Relaxed point defects in CuNbO3 (C2/m)

Each is one defect in a periodic cell, named by the atoms that it adds and removes. Nearby atoms may have rearranged, and its site needn't be the most stable one. Unless it was free, the lattice is the bulk crystal's, which may come from another functional.

Nb in place of one O atom (Cu16Nb17O47, charge +3), loosely relaxed in r2SCAN:
80
Lattice="0.0827 -8.5512 -6.7457 -0.0827 -8.5512 6.7457 -9.4621 0 -6.7852" pbc="T T T"
Cu -7.38 -8.454 -12.003
O -8.241 -8.543 -10.37
O -5.863 -9.799 -9.612
O -6.093 -7.054 -8.991
Nb -7.455 -5.709 -8.587
O -8.542 -10.195 -8.404
Nb -7.063 -8.9 -8.402
Cu -6.818 -12.898 -8.205
Cu -9.081 -7.43 -6.989
O -7.626 -4.463 -7.002
Cu -9.456 -15.698 -6.778
Cu -4.838 -11.426 -6.755
O -6.232 -9.295 -6.822
O -3.023 -8.326 -6.711
Cu -4.513 -5.652 -6.693
O -7.734 -12.999 -6.642
Cu -7.343 -8.786 -5.456
Cu -2.702 -12.742 -5.367
O -5.586 -2.898 -5.254
O -0.943 -9.906 -5.206
O -5.596 -5.702 -5.206
O -5.658 -11.523 -5.057
O -0.814 -7.066 -5.1
Nb -7.04 -4.287 -5.112
O -5.723 -14.352 -5.044
Nb -2.353 -8.402 -5.029
Nb -7.175 -12.833 -4.92
O -8.228 -2.884 -4.421
O -8.199 -5.636 -4.287
O -8.304 -11.409 -4.214
O -3.573 -9.82 -4.152
O -3.429 -7.072 -4.093
O -3.605 -12.887 -3.772
O -8.241 -8.56 -3.843
O -3.484 -4.262 -3.756
O -8.285 -14.103 -3.73
Nb -9.453 -6.857 -3.575
Nb 0.023 -10.323 -3.536
Nb -4.659 -2.53 -3.466
Nb -4.687 -14.575 -3.361
Nb -4.657 -11.069 -3.36
Nb -4.747 -5.944 -3.346
Nb -0.16 -6.946 -3.142
O -6.047 -4.264 -3.101
O -1.273 -8.667 -2.968
O -6.115 -12.967 -2.842
O -1.185 -11.538 -2.775
O -1.193 -14.266 -2.727
O -5.932 -7.263 -2.686
O -1.267 -2.975 -2.662
O -6.044 -10.117 -2.439
O -1.271 -5.731 -2.25
Nb -2.235 -12.903 -1.782
Nb -7.15 -8.487 -1.804
O -8.611 -10.031 -1.65
O -8.647 -7.154 -1.692
O -3.759 -14.271 -1.592
O -3.698 -11.434 -1.635
Nb -2.436 -4.211 -1.632
O -3.939 -2.805 -1.601
O -3.933 -5.609 -1.534
Cu -2.08 -17.008 -1.449
Cu -6.966 -11.549 -1.353
Cu -2.143 -8.611 -1.373
O -1.585 -12.868 -0.091
O -6.636 -8.428 -0.068
Cu -0.089 -1.273 -0.061
Cu -4.634 -11.523 -0.037
Cu -0.036 -9.988 -0.049
O -3.244 -8.489 0.042
O -1.665 -3.954 -0.008
Cu -4.878 -5.629 0.073
Cu -2.604 -12.839 1.414
O -0.869 -7.197 1.426
O -0.987 -9.993 1.53
Nb -2.388 -8.531 1.641
O -3.488 -9.939 2.555
O -3.582 -7.249 2.673
Nb -0.149 -10.278 3.385
O -1.267 -8.556 3.692

Nb in place of one O atom (Cu16Nb17O47, charge +5), loosely relaxed in r2SCAN:
80
Lattice="0.0827 -8.5512 -6.7457 -0.0827 -8.5512 6.7457 -9.4621 0 -6.7852" pbc="T T T"
O -8.201 -8.61 -10.565
O -5.819 -9.754 -9.707
O -6.007 -6.914 -8.959
Nb -7.459 -5.537 -8.709
Nb -7.004 -8.719 -8.638
O -8.589 -9.981 -8.476
Cu -2.066 -8.452 -8.162
Cu -7.992 -3.029 -7.522
O -6.503 -8.879 -6.907
O -7.468 -4.681 -6.869
Cu -9.404 -15.663 -6.751
Cu -4.84 -11.504 -6.785
O -7.834 -13.189 -6.729
O -3.121 -8.253 -6.7
Cu -4.397 -5.702 -6.644
Cu -7.398 -8.728 -5.373
O -5.654 -2.967 -5.293
O -5.712 -11.561 -5.155
O -0.917 -9.917 -5.174
O -5.641 -14.387 -5.119
Nb -7.13 -12.958 -5.078
Nb -2.36 -8.501 -5.078
O -0.816 -7.065 -5.108
O -5.455 -5.777 -5.125
Nb -7.06 -4.546 -4.892
O -8.321 -11.563 -4.29
O -3.548 -9.904 -4.269
O -8.207 -5.874 -4.267
O -8.242 -3.06 -4.301
O -3.296 -7.174 -3.967
O -8.201 -14.23 -3.882
O -3.606 -12.897 -3.812
O -8.28 -8.643 -3.773
O -3.435 -4.238 -3.711
Nb -4.727 -2.547 -3.642
Nb 0.036 -10.449 -3.49
Nb -4.64 -14.555 -3.386
Nb -4.71 -11.09 -3.448
Nb -0.036 -7.15 -3.288
Nb -4.576 -5.988 -3.321
O -5.992 -4.305 -3.068
O -6.14 -12.972 -2.876
O -1.232 -8.653 -2.93
O -1.255 -11.543 -2.774
O -6.035 -9.997 -2.732
O -1.194 -3.025 -2.707
O -1.193 -14.182 -2.59
O -5.872 -7.114 -2.528
Nb -7.048 -8.528 -1.911
O -0.09 -5.825 -1.795
Nb -2.33 -12.814 -1.663
O -3.799 -11.39 -1.68
O -3.722 -14.248 -1.581
O -8.641 -10.045 -1.643
O -8.597 -7.181 -1.649
Nb -2.516 -3.934 -1.618
O -3.952 -2.666 -1.592
O -3.624 -5.609 -1.535
Cu -6.876 -4.455 -1.451
Cu -2.175 -8.502 -1.372
O -6.542 -8.711 -0.186
Cu -4.7 -11.512 -0.074
Cu -0.071 -9.881 -0.101
Cu -0.539 -6.572 -0.148
O -1.534 -12.672 -0.044
O -3.294 -8.379 0.038
Cu -4.681 -5.678 0.045
O -1.6 -4.029 -0.031
Cu -0.119 -1.181 -0.047
Cu -7.507 -8.654 1.312
Cu -2.605 -12.723 1.416
Cu -2.728 -4.224 1.368
O -0.966 -9.936 1.509
Nb -2.429 -8.528 1.63
O -1.028 -7.093 1.571
O -3.476 -10.012 2.47
O -3.615 -7.341 2.749
Nb -0.041 -10.341 3.244
Nb -0.161 -6.926 3.452
O -1.296 -8.588 3.746

Nb in place of one O atom (Cu16Nb17O47, charge +7), loosely relaxed in r2SCAN:
80
Lattice="0.0827 -8.5512 -6.7457 -0.0827 -8.5512 6.7457 -9.4621 0 -6.7852" pbc="T T T"
O -8.012 -8.5 -10.545
Nb -9.291 -7.097 -10.472
O -5.806 -9.924 -9.449
O -6.169 -6.898 -8.927
Nb -7.349 -5.36 -8.602
Nb -6.878 -8.806 -8.475
O -8.911 -6.584 -8.453
O -8.57 -9.837 -8.403
Cu -6.838 -12.937 -8.2
Cu -2.102 -8.551 -8.181
O -7.504 -4.372 -6.919
O -6.305 -8.985 -6.78
O -7.875 -12.914 -6.715
Cu -4.766 -11.432 -6.702
O -3.127 -8.507 -6.698
Cu -4.52 -5.635 -6.734
Cu -7.344 -8.772 -5.33
O -5.646 -2.852 -5.25
O -0.912 -6.994 -5.246
O -5.564 -5.648 -5.223
O -5.818 -14.314 -5.08
Nb -7.165 -12.736 -5.065
O -5.677 -11.443 -5.092
O -0.862 -9.845 -5.11
Nb -2.438 -8.547 -5.04
Nb -7.152 -4.41 -4.893
O -8.309 -5.788 -4.438
O -8.302 -11.389 -4.204
O -8.255 -2.929 -4.205
O -3.568 -9.845 -4.084
O -3.324 -7.078 -4.125
O -3.625 -12.9 -3.878
O -8.353 -8.601 -3.817
O -8.289 -13.96 -3.74
O -3.435 -4.27 -3.697
Nb -4.676 -2.622 -3.603
Nb -4.646 -14.545 -3.47
Nb -0.013 -10.365 -3.373
Nb -4.721 -6.05 -3.432
Nb -4.718 -11.093 -3.314
O -6.061 -4.346 -3.098
O -1.115 -8.415 -2.959
O -5.949 -7.346 -2.915
O -6.101 -12.884 -2.846
O -1.225 -14.201 -2.698
O -1.243 -11.49 -2.651
O -1.174 -3.211 -2.619
O -6.092 -10.148 -2.423
Nb -7.176 -8.46 -1.922
Nb -2.301 -12.937 -1.673
O -8.635 -7.082 -1.722
O -3.789 -14.31 -1.638
O -3.754 -11.492 -1.632
O -8.661 -9.985 -1.62
O -3.931 -5.68 -1.607
Nb -2.616 -4.135 -1.633
O -3.895 -2.745 -1.519
Cu -2.127 -8.513 -1.423
Cu -7.121 -11.237 -1.012
O -6.517 -8.309 -0.238
Cu -0.582 -6.663 -0.173
O -1.65 -4.754 -0.168
Cu -0.002 -15.567 -0.064
O -1.54 -12.972 -0.038
Cu -4.643 -11.463 -0.004
Cu -0.064 -9.77 -0.014
O -3.28 -8.728 -0.045
Cu -4.935 -5.661 0.009
Cu -0.081 -1.198 -0.006
Cu -7.34 -8.366 1.339
Cu -2.747 -4.499 1.278
Cu -2.589 -12.851 1.434
O -1.009 -10.001 1.56
Nb -2.464 -8.623 1.571
O -1.171 -7.117 1.555
O -3.503 -9.974 2.615
O -3.721 -7.347 2.602
Nb -0.168 -6.939 3.293
Nb -0.181 -10.353 3.4
O -1.321 -8.603 3.746

Nb in place of one O atom (Cu16Nb17O47, charge -1), loosely relaxed in r2SCAN:
80
Lattice="0.0827 -8.5512 -6.7457 -0.0827 -8.5512 6.7457 -9.4621 0 -6.7852" pbc="T T T"
O -8.221 -8.541 -10.628
Nb -9.302 -10.239 -10.081
Nb -9.35 -6.837 -10.124
O -5.821 -7.132 -9.326
O -5.804 -9.91 -9.209
O -8.491 -7.12 -8.383
O -8.447 -9.955 -8.345
Nb -6.869 -8.456 -8.258
Cu -6.789 -4.323 -8.211
Cu -2.138 -8.567 -8.037
Cu -4.691 -5.366 -6.86
Cu -4.768 -11.476 -6.801
Cu -9.41 -9.913 -6.77
O -7.797 -12.794 -6.742
Cu -9.318 -7.278 -6.725
O -7.772 -4.37 -6.715
O -3.398 -8.54 -6.644
Nb -5.285 -7.828 -6.214
Cu -7.5 -8.737 -5.555
O -5.649 -5.913 -5.309
O -5.657 -14.23 -5.213
O -5.656 -11.364 -5.189
O -0.868 -10.044 -5.155
O -0.887 -7.092 -5.175
O -5.663 -2.909 -5.18
Nb -2.201 -8.588 -5.052
Nb -7.122 -12.818 -5.047
Nb -7.174 -4.352 -4.994
O -8.24 -14.197 -4.192
O -3.462 -9.899 -4.186
O -3.501 -7.198 -4.223
O -8.239 -2.935 -4.173
O -8.269 -11.48 -4.144
O -8.275 -5.697 -4.13
O -3.462 -12.766 -3.787
O -8.266 -8.595 -3.795
O -3.499 -4.308 -3.768
Nb -4.719 -14.518 -3.414
Nb -4.696 -11.082 -3.427
Nb -9.478 -10.243 -3.415
Nb -4.775 -2.552 -3.38
Nb -4.657 -6.034 -3.322
O -5.965 -12.816 -3.053
O -1.218 -8.554 -3.075
O -5.97 -4.365 -3.086
O -6.001 -9.934 -2.659
O -1.176 -14.173 -2.604
O -1.197 -11.394 -2.625
O -5.983 -7.185 -2.61
O -1.223 -5.675 -2.645
O -1.217 -2.872 -2.603
Nb -2.295 -12.771 -1.798
Nb -7.079 -8.588 -1.758
Nb -2.282 -4.265 -1.81
O -3.773 -14.203 -1.654
O -3.845 -11.372 -1.61
O -8.598 -9.982 -1.598
O -8.586 -7.185 -1.6
O -3.777 -5.769 -1.588
O -3.851 -2.941 -1.603
Cu -2.121 -8.587 -1.482
Cu -6.867 -4.329 -1.48
O -1.665 -12.747 -0.082
O -6.322 -8.659 -0.096
O -1.642 -4.279 -0.105
Cu -0.051 -15.818 -0.016
Cu -4.805 -11.412 -0.029
Cu -4.753 -5.593 -0.022
Cu -0.041 -1.363 0.001
O -3.049 -8.592 0.052
Cu -7.441 -8.598 1.314
Cu -2.692 -12.813 1.384
Cu -2.651 -4.255 1.374
O -0.93 -9.97 1.594
O -0.912 -7.201 1.602
Nb -2.45 -8.564 1.771
O -3.546 -7.151 2.547
O -3.581 -9.959 2.588
Nb -0.071 -6.894 3.416
O -1.372 -8.568 3.826

Nb in place of one O atom (Cu16Nb17O47, charge -3), loosely relaxed in r2SCAN:
80
Lattice="0.0827 -8.5512 -6.7457 -0.0827 -8.5512 6.7457 -9.4621 0 -6.7852" pbc="T T T"
Cu -7.939 -8.016 -12.022
Nb -9.316 -9.853 -10.294
Nb -9.378 -6.981 -10.167
O -5.77 -9.81 -9.543
O -5.932 -7.09 -9.402
Nb -7.102 -8.552 -8.674
O -8.577 -9.907 -8.384
O -8.458 -7.027 -8.367
Cu -6.741 -12.766 -8.171
Cu -6.785 -4.347 -8.193
Cu -2.099 -8.479 -8.139
O -6.573 -8.705 -6.896
Cu -4.684 -11.478 -6.779
O -3.312 -8.368 -6.779
Cu -9.398 -7.157 -6.769
O -7.81 -12.772 -6.729
Cu -4.622 -5.729 -6.685
O -7.753 -4.4 -6.687
O -5.401 -3.104 -5.351
Cu -7.393 -8.655 -5.308
O -5.653 -11.396 -5.194
O -1.066 -9.858 -5.221
O -1.138 -6.976 -5.181
O -5.6 -14.245 -5.146
Nb -2.487 -8.462 -5.137
O -5.629 -5.861 -5.092
Nb -7.13 -12.888 -5.032
Nb -7.065 -4.334 -5
Nb -6.738 -1.51 -4.66
O -8.273 -14.245 -4.298
O -8.239 -2.825 -4.294
O -3.603 -9.865 -4.224
O -8.228 -11.488 -4.108
O -3.606 -7.272 -3.992
O -8.204 -5.647 -4.006
O -3.445 -12.777 -3.775
O -3.424 -4.435 -3.748
O -8.162 -8.581 -3.632
Nb -4.545 -2.678 -3.457
Nb -4.746 -11.075 -3.432
Nb -9.493 -10.296 -3.409
Nb -4.682 -14.497 -3.278
Nb -9.443 -6.862 -3.315
Nb -4.801 -6.078 -3.257
O -5.968 -12.818 -3.028
O -1.33 -8.494 -2.998
O -5.94 -4.263 -3.028
O -1.059 -11.378 -2.689
O -1.206 -2.931 -2.665
O -1.185 -14.232 -2.595
O -5.984 -9.95 -2.48
O -1.234 -5.737 -2.536
O -6.012 -7.218 -2.273
Nb -2.149 -12.631 -1.92
Nb -2.247 -4.376 -1.768
O -3.706 -11.307 -1.713
O -3.805 -14.171 -1.574
O -8.663 -10.01 -1.552
Nb -7.13 -8.672 -1.592
O -3.788 -2.886 -1.599
O -8.63 -7.193 -1.482
O -3.824 -5.698 -1.539
Cu -2.158 -8.465 -1.386
Cu -4.592 -11.706 -0.178
O -1.667 -12.713 -0.14
O -1.569 -4.294 -0.058
Cu -0.231 -15.647 0.01
Cu -0.051 -9.861 -0.019
Cu -4.739 -5.536 0.041
Cu -0.157 -1.234 -0.006
O -3.146 -8.374 0.107
O -6.656 -8.992 0.257
Cu -2.65 -12.971 1.358
Cu -2.637 -4.223 1.378
O -0.903 -9.929 1.611
O -0.84 -7.138 1.641
Nb -2.398 -8.478 1.77
O -3.489 -9.952 2.475
O -3.522 -7.178 2.69
O -1.277 -8.561 3.796

Nb in place of one O atom (Cu16Nb17O47, charge +2, atomic moments summing to 0.9 μB), loosely relaxed in r2SCAN:
80
Lattice="0.0827 -8.5512 -6.7457 -0.0827 -8.5512 6.7457 -9.4621 0 -6.7852" pbc="T T T"
Cu -7.378 -8.469 -12.018
O -8.241 -8.561 -10.394
O -5.908 -9.836 -9.586
O -5.986 -7.088 -9.065
Nb -7.436 -5.781 -8.593
O -8.532 -10.208 -8.421
Nb -7.113 -8.779 -8.402
Cu -6.818 -12.881 -8.205
Cu -9.209 -7.406 -7.017
O -7.578 -4.48 -7.001
O -6.243 -9.146 -6.834
Cu -4.823 -11.414 -6.74
O -3.04 -8.362 -6.7
Cu -4.508 -5.664 -6.704
O -7.707 -12.972 -6.626
Cu -7.389 -8.723 -5.48
Cu -2.688 -12.747 -5.374
O -0.944 -9.944 -5.199
O -5.589 -5.719 -5.215
O -5.589 -2.901 -5.247
O -5.7 -14.337 -5.075
O -5.665 -11.494 -5.06
O -0.817 -7.1 -5.104
Nb -7.042 -4.29 -5.118
Nb -2.326 -8.442 -5.033
Nb -7.164 -12.83 -4.896
O -8.247 -2.905 -4.445
O -8.194 -5.656 -4.292
O -8.317 -11.436 -4.182
O -3.581 -9.826 -4.126
O -3.418 -7.108 -4.082
O -3.576 -12.855 -3.767
O -8.246 -8.562 -3.838
O -3.494 -4.269 -3.757
O -8.247 -14.145 -3.729
Nb -9.469 -6.854 -3.579
Nb 0.039 -10.339 -3.497
Nb -4.69 -14.555 -3.377
Nb -4.716 -5.951 -3.382
Nb -4.723 -2.516 -3.426
Nb -4.665 -11.083 -3.346
Nb -0.144 -6.962 -3.118
O -6.05 -4.267 -3.103
O -1.265 -8.693 -2.967
O -6.068 -12.964 -2.87
O -1.188 -11.544 -2.76
O -1.176 -14.249 -2.708
O -5.929 -7.252 -2.687
O -1.295 -2.939 -2.66
O -6.064 -10.141 -2.41
O -1.29 -5.689 -2.349
Nb -2.238 -12.899 -1.761
Nb -7.141 -8.476 -1.821
O -8.653 -7.162 -1.69
Nb -2.44 -4.217 -1.654
O -3.739 -14.264 -1.594
O -3.692 -11.424 -1.617
O -8.622 -10.021 -1.648
O -3.94 -2.804 -1.592
O -3.926 -5.616 -1.549
Cu -2.091 -17.02 -1.436
Cu -2.13 -8.607 -1.372
Cu -6.979 -11.518 -1.27
O -1.57 -12.849 -0.073
Cu -0.013 -9.982 -0.053
O -6.635 -8.42 -0.079
Cu -0.089 -1.298 -0.052
Cu -0.012 -15.728 0
Cu -4.627 -11.521 -0.022
O -3.232 -8.493 0.042
O -1.653 -4.013 -0.027
Cu -4.86 -5.608 0.053
Cu -2.609 -12.831 1.418
O -0.969 -9.98 1.532
O -0.901 -7.192 1.452
Nb -2.422 -8.555 1.667
O -3.522 -9.941 2.554
O -3.561 -7.215 2.649
Nb -0.149 -10.271 3.389
O -1.281 -8.553 3.702

Nb in place of one O atom (Cu16Nb17O47, charge +4, atomic moments summing to 0.9 μB), loosely relaxed in r2SCAN:
80
Lattice="0.0827 -8.5512 -6.7457 -0.0827 -8.5512 6.7457 -9.4621 0 -6.7852" pbc="T T T"
O -8.197 -8.599 -10.532
Nb -9.417 -10.432 -10.227
O -5.825 -9.728 -9.663
O -6.038 -6.947 -9.126
Nb -7.523 -5.617 -8.705
Nb -7 -8.673 -8.528
O -8.546 -9.961 -8.431
Cu -2.055 -8.514 -8.168
Cu -8.027 -3.032 -7.58
O -6.329 -8.83 -6.852
O -7.549 -4.663 -6.867
Cu -9.444 -15.677 -6.756
Cu -4.811 -11.47 -6.793
O -7.814 -13.147 -6.735
O -3.091 -8.407 -6.69
Cu -4.452 -5.698 -6.654
Cu -2.62 -12.708 -5.364
Cu -7.343 -8.668 -5.383
O -5.676 -2.95 -5.278
O -5.605 -14.357 -5.172
O -5.683 -11.538 -5.16
Nb -7.111 -12.95 -5.079
O -0.895 -9.942 -5.139
O -0.864 -7.093 -5.119
O -5.494 -5.769 -5.126
Nb -2.383 -8.565 -5.032
Nb -7.086 -4.516 -4.946
O -8.268 -11.507 -4.305
O -8.213 -5.845 -4.253
O -8.243 -3.042 -4.268
O -3.56 -9.947 -4.195
O -3.351 -7.193 -3.998
O -8.226 -14.196 -3.945
O -3.564 -12.894 -3.796
O -8.263 -8.618 -3.791
O -3.461 -4.243 -3.726
Nb -9.49 -10.334 -3.56
Nb -4.767 -2.523 -3.598
Nb -4.659 -14.539 -3.408
Nb -4.762 -11.139 -3.399
Nb -0.003 -7.125 -3.313
Nb -4.583 -5.968 -3.327
O -5.991 -4.288 -3.072
O -6.095 -12.973 -2.912
O -1.237 -8.646 -2.93
O -1.161 -3.068 -2.762
O -1.229 -11.53 -2.696
O -6.047 -9.993 -2.678
O -1.218 -14.187 -2.636
O -5.885 -7.089 -2.509
Nb -7.062 -8.498 -1.901
O -0.191 -5.826 -1.802
Nb -2.344 -12.849 -1.663
O -8.663 -10.018 -1.654
O -3.748 -14.282 -1.58
O -3.799 -11.42 -1.644
O -8.63 -7.178 -1.649
O -3.575 -5.624 -1.555
Nb -2.471 -3.946 -1.633
O -3.92 -2.682 -1.612
Cu -6.88 -4.412 -1.468
Cu -2.193 -8.518 -1.378
O -6.579 -8.659 -0.171
Cu -0.436 -6.832 -0.21
Cu -0.023 -9.751 -0.072
O -1.548 -12.803 -0.035
Cu -4.698 -11.528 -0.041
O -3.298 -8.393 0.038
Cu -4.627 -5.65 0.017
O -1.605 -3.86 -0.025
Cu -0.134 -1.193 -0.039
Cu -7.514 -8.615 1.344
Cu -2.634 -12.794 1.411
O -0.962 -9.933 1.507
Nb -2.455 -8.535 1.65
O -1 -7.137 1.551
O -3.484 -10.038 2.46
O -3.613 -7.335 2.732
Nb -0.158 -6.916 3.42
O -1.293 -8.597 3.734

Nb in place of one O atom (Cu16Nb17O47, charge +6, atomic moments summing to 0.8 μB), loosely relaxed in r2SCAN:
80
Lattice="0.0827 -8.5512 -6.7457 -0.0827 -8.5512 6.7457 -9.4621 0 -6.7852" pbc="T T T"
O -8.05 -8.651 -10.639
Nb -9.193 -7.15 -10.499
O -5.857 -9.836 -9.456
O -6.053 -6.969 -9.258
Nb -6.957 -8.668 -8.494
Nb -7.182 -5.34 -8.515
O -8.54 -9.925 -8.429
O -8.491 -6.994 -8.405
Cu -2.128 -8.536 -8.208
Cu -6.827 -12.926 -8.142
Cu -8.154 -2.965 -7.5
Cu -9.418 -15.577 -6.829
O -6.309 -8.696 -6.811
Cu -4.657 -5.673 -6.753
O -7.92 -13.068 -6.701
Cu -4.799 -11.407 -6.749
O -3.096 -8.435 -6.691
O -7.575 -4.53 -6.746
Cu -7.406 -8.649 -5.382
O -0.87 -7.005 -5.232
O -5.743 -2.857 -5.233
O -5.701 -14.308 -5.148
Nb -7.143 -12.848 -5.083
O -5.704 -11.496 -5.145
O -0.89 -9.854 -5.106
O -5.542 -5.675 -5.13
Nb -2.426 -8.535 -5.023
Nb -7.167 -4.456 -4.756
O -8.298 -11.477 -4.261
O -8.279 -5.853 -4.264
O -3.533 -9.885 -4.151
O -8.345 -3.003 -4.181
O -3.311 -7.094 -4.051
O -8.19 -14.101 -3.779
O -3.617 -12.892 -3.826
O -8.344 -8.647 -3.808
O -3.507 -4.174 -3.713
Nb -4.748 -2.512 -3.614
Nb -4.621 -14.608 -3.496
Nb -4.728 -11.105 -3.374
Nb -0.055 -10.387 -3.352
Nb -4.619 -5.956 -3.378
O -1.088 -8.415 -2.964
O -6.047 -4.277 -3.025
O -6.077 -12.839 -2.817
O -1.289 -14.187 -2.674
O -6.086 -10.012 -2.734
O -5.913 -7.116 -2.651
O -1.177 -3.168 -2.715
O -1.33 -11.475 -2.631
Nb -7.086 -8.497 -1.996
Nb -2.409 -12.898 -1.659
O -8.626 -7.139 -1.711
O -3.835 -14.312 -1.618
O -3.858 -11.448 -1.619
O -8.731 -9.977 -1.637
O -3.697 -5.595 -1.564
Nb -2.577 -3.939 -1.589
O -3.922 -2.599 -1.561
Cu -2.088 -8.467 -1.438
O -6.52 -8.62 -0.286
Cu -0.058 -9.883 -0.065
O -3.263 -8.573 -0.077
Cu -0.048 -7.223 -0.062
O -1.597 -4.056 -0.051
O -1.614 -12.918 -0.038
Cu -4.769 -11.465 -0.011
Cu -4.757 -5.586 0.005
Cu -0.191 -1.121 -0.031
Cu -7.378 -8.644 1.257
Cu -2.671 -12.756 1.421
Cu -2.719 -4.235 1.36
O -1.025 -10.058 1.508
Nb -2.415 -8.597 1.523
O -1.008 -7.177 1.517
O -3.556 -9.923 2.501
O -3.576 -7.309 2.581
Nb -0.117 -10.369 3.284
Nb -0.229 -6.942 3.41
O -1.345 -8.62 3.715

Nb in place of one O atom (Cu16Nb17O47, charge +8, atomic moments summing to 1 μB), loosely relaxed in r2SCAN:
80
Lattice="0.0827 -8.5512 -6.7457 -0.0827 -8.5512 6.7457 -9.4621 0 -6.7852" pbc="T T T"
O -8.015 -8.505 -10.544
Nb -9.291 -7.096 -10.47
O -5.815 -9.934 -9.437
O -6.163 -6.898 -8.939
Nb -7.337 -5.362 -8.607
Nb -6.894 -8.801 -8.491
O -8.58 -9.843 -8.407
O -8.894 -6.597 -8.441
Cu -6.866 -12.93 -8.214
Cu -2.103 -8.56 -8.182
O -7.486 -4.345 -6.94
O -6.344 -8.96 -6.786
O -7.885 -12.894 -6.717
Cu -4.768 -11.436 -6.695
O -3.126 -8.501 -6.699
Cu -4.524 -5.649 -6.741
Cu -7.354 -8.793 -5.313
O -5.646 -2.854 -5.253
O -0.905 -6.986 -5.245
O -5.563 -5.646 -5.229
O -5.819 -14.309 -5.078
Nb -7.167 -12.741 -5.069
O -5.683 -11.435 -5.088
O -0.864 -9.832 -5.113
Nb -2.439 -8.535 -5.04
Nb -7.158 -4.422 -4.897
O -8.314 -5.811 -4.465
O -8.295 -11.392 -4.191
O -8.262 -2.941 -4.216
O -3.569 -9.83 -4.074
O -3.316 -7.061 -4.128
O -3.628 -12.891 -3.878
O -8.349 -8.617 -3.798
O -8.288 -13.96 -3.733
O -3.436 -4.266 -3.693
Nb -4.688 -2.626 -3.591
Nb -4.64 -14.546 -3.474
Nb -0.015 -10.369 -3.387
Nb -4.719 -6.048 -3.433
Nb -4.712 -11.087 -3.325
O -6.073 -4.351 -3.105
O -1.117 -8.406 -2.957
O -5.944 -7.356 -2.93
O -6.103 -12.88 -2.835
O -1.226 -14.194 -2.719
O -1.252 -11.479 -2.653
O -1.171 -3.213 -2.608
O -6.085 -10.145 -2.409
Nb -7.164 -8.445 -1.916
Nb -2.302 -12.933 -1.681
O -8.635 -7.076 -1.725
O -3.786 -14.311 -1.642
O -3.763 -11.497 -1.626
O -8.638 -10.001 -1.597
O -3.938 -5.679 -1.608
Nb -2.621 -4.134 -1.637
O -3.9 -2.75 -1.514
Cu -2.122 -8.514 -1.425
Cu -7.08 -11.188 -1.007
O -6.508 -8.285 -0.233
Cu -0.601 -6.593 -0.172
O -1.654 -4.774 -0.169
Cu 0.002 -15.56 -0.065
O -1.551 -12.972 -0.043
Cu -4.655 -11.465 -0.007
Cu -0.054 -9.852 -0.012
O -3.253 -8.747 -0.04
Cu -4.942 -5.66 0.007
Cu -0.089 -1.181 -0.014
Cu -7.332 -8.363 1.344
Cu -2.75 -4.5 1.278
Cu -2.582 -12.853 1.441
O -1.156 -7.147 1.54
O -1.001 -10.018 1.567
Nb -2.465 -8.636 1.591
O -3.505 -9.988 2.625
O -3.714 -7.349 2.601
Nb -0.171 -6.94 3.301
Nb -0.17 -10.362 3.408
O -1.318 -8.604 3.748

Nb in place of one Cu atom (Cu15Nb17O48, charge +3, atomic moments summing to 0.9 μB), loosely relaxed in r2SCAN:
80
Lattice="0.0827 -8.5512 -6.7457 -0.0827 -8.5512 6.7457 -9.4621 0 -6.7852" pbc="T T T"
O -8.161 -8.506 -10.671
Nb -9.364 -6.826 -10.255
O -5.936 -9.743 -9.824
O -5.891 -7.116 -9.342
O -8.421 -10.019 -8.483
Nb -7.011 -8.484 -8.518
O -8.505 -7.192 -8.39
Cu -6.766 -12.708 -8.177
Cu -2.068 -8.572 -8.157
Cu -6.769 -4.337 -8.175
Cu -9.374 -9.923 -6.853
O -6.324 -8.661 -6.854
Cu -4.671 -11.42 -6.75
Cu -9.428 -7.255 -6.779
O -7.801 -12.67 -6.709
O -3.136 -8.568 -6.693
Cu -4.678 -5.642 -6.707
O -7.713 -4.495 -6.663
Cu -7.341 -8.613 -5.348
O -5.63 -14.236 -5.176
O -0.941 -9.95 -5.154
O -5.682 -2.819 -5.213
Nb -7.07 -12.781 -5.053
O -5.599 -11.366 -5.139
O -0.964 -7.12 -5.127
O -5.644 -5.7 -5.117
Nb -2.444 -8.56 -5.018
Nb -6.887 -1.08 -4.952
Nb -7.18 -4.41 -4.935
O -8.152 -2.592 -4.447
O -8.237 -14.179 -4.209
O -8.198 -11.456 -4.115
O -3.485 -9.936 -4.084
O -3.54 -7.198 -4.067
O -8.36 -5.567 -4.027
O -3.479 -4.286 -3.785
O -3.498 -12.835 -3.739
O -8.21 -8.562 -3.716
Nb -9.488 -10.28 -3.471
Nb -4.682 -14.539 -3.426
Nb -4.544 -2.606 -3.39
Nb -4.736 -11.123 -3.32
Nb -0.125 -10.258 -3.304
Nb -4.775 -6.028 -3.286
O -5.945 -12.814 -3.003
O -1.167 -8.604 -2.951
O -5.97 -4.219 -3.038
O -1.174 -11.602 -2.657
O -1.232 -2.882 -2.67
O -1.307 -14.259 -2.596
O -1.153 -5.695 -2.573
O -5.983 -9.928 -2.489
O -6.043 -7.159 -2.472
Nb -2.232 -4.3 -1.783
Nb -7.185 -8.605 -1.742
O -3.829 -14.274 -1.56
Nb -2.389 -12.888 -1.634
O -3.74 -11.398 -1.557
O -8.659 -9.968 -1.599
O -8.638 -7.161 -1.557
O -3.811 -5.609 -1.59
O -3.823 -2.781 -1.61
Cu -2.083 -8.551 -1.371
O -1.66 -4.187 -0.072
Cu -0.168 -15.719 -0.014
O -1.52 -12.953 -0.036
Cu -4.721 -11.545 0
O -3.21 -8.474 0.031
Cu -4.76 -5.524 -0.004
Cu -0.168 -1.342 -0.044
O -6.667 -8.72 0.125
Cu -2.642 -12.921 1.374
Cu -2.661 -4.225 1.424
O -0.884 -9.948 1.529
O -0.906 -7.142 1.595
Nb -2.382 -8.521 1.651
O -3.468 -9.983 2.513
O -3.558 -7.238 2.607
Nb -0.14 -6.878 3.487
O -1.293 -8.573 3.751
